Relaxed structures: Ca3Ir on amorphous ZrO2

The learned potential PET-MAD made the oxide and the electrode by melting and quenching. DFT then relaxed the atoms toward forces of 0.1 eV/Å.

A periodic stack of oxide and electrode (Ca26Ir8O84Zr42), relaxed in r2SCAN:
160
Lattice="10.5 0 0 0 10.5 0 0 0 25.4332" pbc="T T T"
Zr 4.27 0.062 0.359
Zr 8.093 1.962 0.413
Zr 7.098 8.739 0.462
Zr 3.749 3.515 0.638
O 7.63 4.043 0.859
O 10.332 5.02 1.006
O 6.083 6.956 1.013
O 7.422 0.139 1.148
O 1.934 2.882 1.205
O 9.925 2.464 1.305
Zr 9.876 6.939 1.331
O 2.476 10.466 1.306
O 4.781 1.76 1.591
O 2.838 7.716 1.596
O 5.27 9.3 1.715
O 0.17 10.393 1.899
O 4.196 5.001 1.982
O 8.463 8.469 2.022
Zr 4.581 7.428 2.377
O 7.821 2.039 2.609
Zr 8.925 3.917 2.646
Zr 1.087 1.856 2.789
Zr 1.874 9.076 2.755
Zr 8.781 10.489 2.813
O 8.784 6.011 2.947
O 0.381 7.697 3.017
Zr 5.787 1.402 3.32
O 0.16 3.512 3.712
O 2.84 2.919 3.824
O 3.626 8.719 3.868
O 5.883 3.258 3.977
Zr 4.149 4.559 3.975
O 7.04 10.421 4.029
O 1.729 0.318 4.062
O 5.329 6.419 4.141
Zr 9.298 7.316 4.386
O 8.302 3.981 4.62
O 2.746 5.772 4.627
O 9.421 9.444 4.575
O 4.444 0.846 4.833
O 7.639 7.837 5.492
O 10.361 6.119 5.624
Zr 0.367 0.053 5.692
Zr 2.992 2.338 5.74
Zr 10.167 3.879 5.727
O 1.523 8.651 5.735
Zr 3.615 9.62 5.693
Zr 6.807 3.517 5.936
O 4.527 3.543 6.024
Zr 5.796 7.101 5.981
Zr 7.537 10.026 5.951
Zr 1.887 6.682 6.103
O 10.402 1.931 6.22
O 7.151 1.531 6.431
O 1.664 3.859 6.457
O 5.626 9.325 6.469
O 2.432 0.538 6.622
O 3.834 7.501 6.636
O 6.405 5.414 6.79
O 8.591 3.838 7.103
O 9.284 10.117 7.113
Ca 8.953 1.847 8.082
Ca 7.953 5.443 8.639
Ca 1.871 3.97 8.729
Ca 9.93 8.941 8.89
Ca 3.949 6.76 9.06
Ca 5.719 9.942 9.108
Ir 10.006 3.61 10.53
Ca 2.507 0.423 10.971
Ir 5.828 5.655 11.04
Ca 0.707 6.141 11.215
Ca 5.541 2.54 11.287
Ir 7.928 4.471 11.347
Ir 3.553 4.81 11.343
Ir 1.669 3.23 11.55
Ca 7.392 8.075 11.527
Ca 9.168 1.323 11.762
Ir 5.285 10.179 11.893
Ca 4.041 7.616 12.6
Ir 1.216 1.769 13.531
Ca 0.12 9.306 13.725
Ca 9.905 3.981 13.77
Ca 6.629 5.292 13.824
Ca 3.3 3.884 14.009
Ca 3.563 0.231 14.266
Ca 7.122 0.186 14.391
Ir 9.89 1.195 15.119
Ca 1.857 6.659 16.088
Ca 1.461 2.748 16.62
Ca 8.556 7.177 16.845
Ca 8.339 2.863 17.028
Ca 0.49 10.055 17.149
Ca 5.104 5.095 17.321
Ca 5.078 1.681 17.444
Ca 5.446 8.75 17.682
O 6.397 3.483 18.089
O 1.67 6.514 18.305
O 7.573 8.342 18.696
O 9.258 6.174 18.756
O 5.855 0.02 19.049
O 1.566 3.115 19.035
O 9.87 10.374 19.042
Zr 0.335 4.999 19.076
O 8.075 1.793 19.313
O 3.924 8.662 19.335
O 4.204 5.352 19.447
Zr 10.331 2.004 19.572
O 4.522 2.17 19.625
Zr 7.856 10.182 19.648
Zr 2.927 6.982 19.781
Zr 6.585 3.127 20.037
Zr 3.212 3.664 20.154
Zr 4.224 0.043 20.349
Zr 8.224 7.009 20.262
O 9.865 3.858 20.605
O 7.232 5.03 20.595
O 1.767 5.3 20.671
Zr 0.411 9.905 20.832
O 1.624 8.183 20.885
O 9.133 8.719 20.909
O 6.401 7.511 21.125
O 9.859 1.113 21.538
O 2.316 0.065 21.597
O 5.05 3.893 21.565
O 7.169 10.338 21.627
O 7.476 2.526 21.926
O 2.449 3.156 22.018
Zr 5.683 5.83 21.991
O 4.366 9.134 21.98
O 4.655 1.296 22.144
O 3.624 6.525 22.106
O 9.036 6.355 22.166
Zr 8.899 4.194 22.363
Zr 2.516 8.544 22.704
Zr 2.028 5.199 22.796
Zr 6.201 8.873 22.758
Zr 8.511 0.816 23.003
Zr 2.729 1.419 23.046
O 0.375 9.445 23.056
Zr 5.683 2.72 23.233
O 7.047 4.681 23.249
O 0.183 4.601 23.342
O 1.285 7.012 23.377
Zr 9.739 7.759 23.52
O 5.996 6.972 23.662
O 8.065 9.076 23.805
O 9.111 2.862 24.06
O 6.883 1.468 24.245
O 1.196 1.667 24.349
O 2.749 9.944 24.257
O 4.081 1.867 24.591
O 2.44 4.347 24.622
O 5.552 9.515 24.594
O 5.159 4.217 24.718
O 9.383 0.5 24.873
Zr 0.484 3.512 25.148
O 8.458 6.84 25.141
Zr 6.744 5.5 25.166
Zr 0.746 10.3 25.247
O 0.143 8.297 25.425

A periodic stack of oxide and electrode (Ca26Ir8O84Zr42), relaxed in r2SCAN:
160
Lattice="10.5 0 0 0 10.5 0 0 0 25.4945" pbc="T T T"
O 8.894 4.483 0.035
O 4.069 2.934 0.077
Zr 8.466 9.223 0.109
O 4.833 10.039 0.119
Zr 1.726 5.495 0.215
Zr 4.157 8.175 0.178
O 0.871 0.535 0.324
Zr 7.974 2.521 0.275
Zr 2.17 2.134 0.599
O 8.708 0.632 0.834
O 5.255 6.57 0.841
O 6.181 1.53 0.851
O 6.627 4.118 1.034
O 2.674 7.06 1.249
O 6.878 8.921 1.309
O 2 4.012 1.548
O 0.253 6.14 1.568
O 8.17 6.563 1.591
Zr 5.044 3.225 1.85
O 9.574 8.935 1.93
O 3.745 1.233 1.97
Zr 10.206 0.489 2.241
O 8.898 2.8 2.178
Zr 5.508 10.456 2.176
Zr 9.192 4.882 2.281
O 4.32 8.774 2.347
O 1.258 1.776 2.566
Zr 0.73 7.7 2.774
O 4.161 4.737 2.885
Zr 4.302 6.773 2.955
Zr 7.805 8.084 3.048
O 1.345 9.644 2.985
O 6.31 6.702 3.331
O 6.069 2.269 3.358
O 6.925 9.933 3.576
Zr 2.609 0.625 3.723
Zr 2.092 4.297 3.706
O 0.117 4.452 3.726
O 2.227 6.52 3.774
O 9.379 0.827 4.028
O 7.916 4.607 3.964
O 9.622 7.426 4.028
Zr 8.088 2.415 4.146
O 3.2 2.635 4.193
O 4.51 0.255 4.507
O 4.535 6.607 5.098
Zr 6.599 5.821 5.186
O 7.315 7.985 5.235
Zr 4.915 2.34 5.26
O 1.688 0.622 5.572
O 6.799 1.455 5.718
Zr 6.567 9.932 5.654
O 9.084 2.734 5.846
O 5.893 4.042 5.841
O 2.063 4.657 5.763
Zr 2.602 6.755 5.922
Ca 10.195 4.707 6.069
Zr 9.18 7.889 6.251
Zr 10.346 0.997 6.453
O 0.537 7.056 6.455
O 8.575 9.933 6.542
O 8.222 5.987 6.569
O 3.962 1.905 6.929
O 2.958 8.327 7.05
O 5.29 9.732 7.103
Zr 3.156 10.455 7.183
Ca 7.369 2.998 7.386
Ca 2.511 3.512 7.691
Ca 1.168 8.031 8.626
Ir 0.861 0.462 8.723
Ca 4.761 8.187 8.67
Ir 10.29 2.682 8.797
Ca 8.112 6.052 8.944
Ca 8.378 10.213 8.879
Ir 3.045 10.156 9.755
Ir 8.263 3.179 10.018
Ca 5.254 4.526 10.607
Ca 0.25 4.771 10.866
Ca 2.552 2.041 11.119
Ir 6.908 1.609 11.288
Ir 4.744 0.171 11.494
Ca 9.797 1.043 11.658
Ca 6.848 8.869 11.859
Ca 2.921 8.346 12.01
Ir 5.007 2.536 12.622
Ca 7.684 4.182 12.871
Ca 2.812 4.742 13.702
Ca 10.073 7.59 14.177
Ca 3.538 0.675 14.328
Ca 6.981 1.119 14.254
Ca 5.603 6.66 14.59
Ir 5.174 3.78 14.704
Ca 0.029 2.905 15.119
Ca 6.982 4.019 16.752
Ca 7.544 8.904 16.927
Ca 3.409 3.17 17.038
Ca 0.963 10.237 17.206
Ca 3.014 6.685 17.552
Ca 9.977 6.642 17.792
O 5.287 3.35 18.257
O 7.835 2.688 18.494
O 7.448 10.362 18.595
Zr 6.168 1.47 18.829
O 2.921 4.664 18.915
O 4.987 6.562 18.864
O 8.461 7.858 18.982
O 1.275 6.868 19.282
O 0.375 3.006 19.496
O 0.35 10.05 19.512
O 9.595 5.281 19.646
Zr 4.909 8.486 19.622
Zr 4.888 4.74 19.683
O 4.901 0.051 19.772
Zr 8.833 3.355 20.006
Zr 1.242 4.839 20.035
Zr 8.756 9.752 20.004
Zr 1.764 8.621 20.265
O 6.972 4.834 20.447
O 9.251 1.345 20.631
Zr 8.109 6.581 20.623
O 5.695 2.381 20.652
Zr 0.892 1.457 20.873
O 2.685 2.586 21.083
O 6.449 7.796 21.084
O 3.677 8.032 21.134
O 2.383 0.022 21.195
Zr 4.157 1.107 21.397
O 9.095 8.258 21.494
O 7.459 10.322 21.488
O 4.522 4.805 21.689
O 2.085 5.561 21.725
O 0.584 3.48 22.048
O 8.284 3.204 22.052
O 9.096 5.757 22.308
O 1.205 8.108 22.298
Zr 6.201 3.742 22.408
O 0.08 0.536 22.632
Zr 8.51 1.189 22.693
Zr 2.7 3.89 22.83
Zr 3.065 7.176 22.829
O 5.087 10.481 22.837
Zr 6.489 8.9 22.853
O 4.426 2.631 22.962
Zr 9.935 7.447 23.182
Zr 9.855 4.168 23.559
O 6.648 5.054 23.748
O 4.99 7.788 23.745
O 6.784 2.188 23.85
O 7.688 10.211 23.985
Zr 1.333 10.16 24.051
O 3.138 5.583 24.151
O 0.341 5.932 24.217
O 2.821 1.029 24.288
O 9.362 2.292 24.27
O 7.859 7.618 24.251
O 2.583 8.536 24.386
Zr 4.984 1.294 24.57
O 1.436 3.568 24.554
O 10.259 8.872 24.607
Zr 6.967 5.953 25.491

A periodic stack of oxide and electrode (Ca26Ir8O84Zr42), relaxed in r2SCAN:
160
Lattice="10.5 0 0 0 10.5 0 0 0 24.5866" pbc="T T T"
O 4.496 2.257 0.004
O 2.538 0.118 0.395
Zr 3.574 7.267 0.395
Zr 8.926 8.805 0.361
O 4.89 8.882 0.418
Zr 6.983 5.505 0.511
O 8.542 1.983 0.743
Zr 9.84 3.721 0.666
O 1.168 2.453 0.773
Zr 6.448 2.039 1.072
O 1.86 7.987 1.08
O 0.853 4.938 1.17
O 5.14 6.25 1.198
O 7.399 7.529 1.167
O 10.456 10.28 1.158
O 6.153 3.917 1.672
O 5.209 0.586 1.85
O 9.836 7.606 1.76
O 3.329 3.823 1.868
O 8.615 5.008 1.904
O 7.876 9.956 1.859
Zr 6.006 9.124 2.184
Zr 1.914 9.874 2.211
Zr 0.984 6.468 2.378
Zr 9.303 0.96 2.592
O 9.88 2.952 2.732
O 3.092 6.576 2.715
Zr 1.735 2.887 2.834
Zr 4.685 5.135 2.829
Zr 8.263 6.86 3.042
O 7.358 1.798 3.148
O 3.804 9.182 3.121
O 0.862 0.873 3.357
Zr 7.618 3.875 3.458
O 6.196 7.599 3.552
O 1.296 8.458 3.82
Zr 4.155 0.677 3.925
O 1.536 4.643 3.863
O 10.174 6.308 3.969
O 5.646 3.769 4.08
O 6.122 10.139 4.172
O 3.177 2.538 4.3
O 7.823 5.543 4.646
Zr 3.264 7.577 4.572
O 9.2 0.597 4.685
O 8.562 8.218 4.719
O 4.211 5.718 4.898
O 2.78 0.021 5.306
Zr 7.279 1.071 5.258
Zr 0.019 7.869 5.262
Zr 0.821 0.724 5.474
Zr 6.617 8.356 5.454
O 7.849 3.073 5.568
Zr 4.452 3.562 5.68
O 5.215 1.617 5.784
Zr 1.063 4.648 5.775
O 0.672 2.657 5.916
O 1.741 6.83 5.86
O 4.559 8.267 6
Zr 7.769 4.969 6.513
O 0.256 9.513 6.466
O 6.965 9.991 6.655
O 2.808 4.276 6.821
O 9.841 5.32 6.824
O 6.917 6.894 6.879
O 5.812 4.308 7.103
Ca 4.367 10.37 7.089
Ca 4.529 6.235 7.482
Ca 0.799 9.114 8.628
Ca 2.335 3.047 8.744
Ca 7.239 8.343 8.704
Ca 10.165 5.508 9.181
Ca 6.193 3.573 9.304
Ca 9.29 1.214 10.059
Ca 3.855 8.369 10.447
Ir 5.006 5.869 10.613
Ir 7.471 6.018 10.622
Ir 9.238 7.889 10.655
Ir 2.433 5.498 10.905
Ir 3.943 3.39 11.091
Ir 0.768 3.467 11.111
Ir 8.678 3.723 11.088
Ir 1.167 7.603 11.069
Ca 2.312 0.883 11.264
Ca 5.827 1.352 11.976
Ca 6.977 8.175 12.518
Ca 9.991 5.732 12.68
Ca 6.266 4.585 12.945
Ca 0.073 9.238 13.139
Ca 2.509 3.421 13.423
Ca 3.105 6.93 13.404
Ca 9.338 2.368 13.467
Ca 4.812 10.136 15.482
Ca 0.102 6.262 16.279
Ca 6.939 6.909 16.32
Ca 8.615 9.982 16.496
Ca 0.857 2.648 16.683
Ca 4.27 3.659 16.798
Ca 7.926 3.368 16.898
Ca 1.702 9.544 16.865
O 3.995 9.051 17.263
O 0.023 4.473 17.865
O 7.66 5.399 17.86
O 1.656 7.208 17.853
O 10.241 9.544 18.028
O 2.551 3.076 18.127
O 3.882 5.539 18.258
O 5.779 7.329 18.283
O 5.888 3.394 18.476
O 7.659 0.157 18.588
Zr 3.646 7.614 18.606
Zr 1.863 5.051 18.723
Zr 6.008 9.374 18.915
O 8.585 2.556 18.954
Zr 2.815 1.23 19.094
Zr 5.918 5.417 19.072
O 5.018 0.719 19.2
Zr 9.691 0.631 19.31
Zr 9.172 5.285 19.332
Zr 0.272 7.892 19.354
O 2.349 9.769 19.46
Zr 6.789 1.892 19.612
O 0.908 1.724 20.012
O 4.526 8.495 20.257
O 7.254 5.077 20.542
O 10.247 9.55 20.547
O 2.223 4.335 20.564
O 2.09 7.208 20.56
O 7.03 8.655 20.649
O 9.375 7.039 20.781
O 4.869 5.901 20.931
O 8.319 0.7 21.112
O 9.778 4.321 21.095
Zr 2.77 9.105 21.397
O 6.601 2.52 21.507
Zr 0.858 3.123 21.555
Zr 8.754 9.062 21.789
Zr 3.066 5.677 22.018
Zr 6.056 4.417 22.162
Zr 5.721 8.031 22.153
O 4.504 9.895 22.388
Zr 9.937 5.942 22.484
O 4.127 3.996 22.556
O 1.528 10.041 22.58
O 1.155 4.974 22.777
O 3.595 7.58 22.8
Zr 8.002 1.684 22.943
O 2.053 2.215 22.953
O 9.977 2.486 23.175
O 6.233 6.207 23.227
O 7.263 8.709 23.233
O 9.793 7.846 23.276
O 9.267 10.43 23.439
O 6.974 3.556 23.84
Zr 0.747 0.762 23.934
O 6.519 0.788 23.987
O 8.943 5.204 24.003
Zr 4.433 0.249 24.201
O 3.106 5.518 24.173
Zr 2.949 3.481 24.401
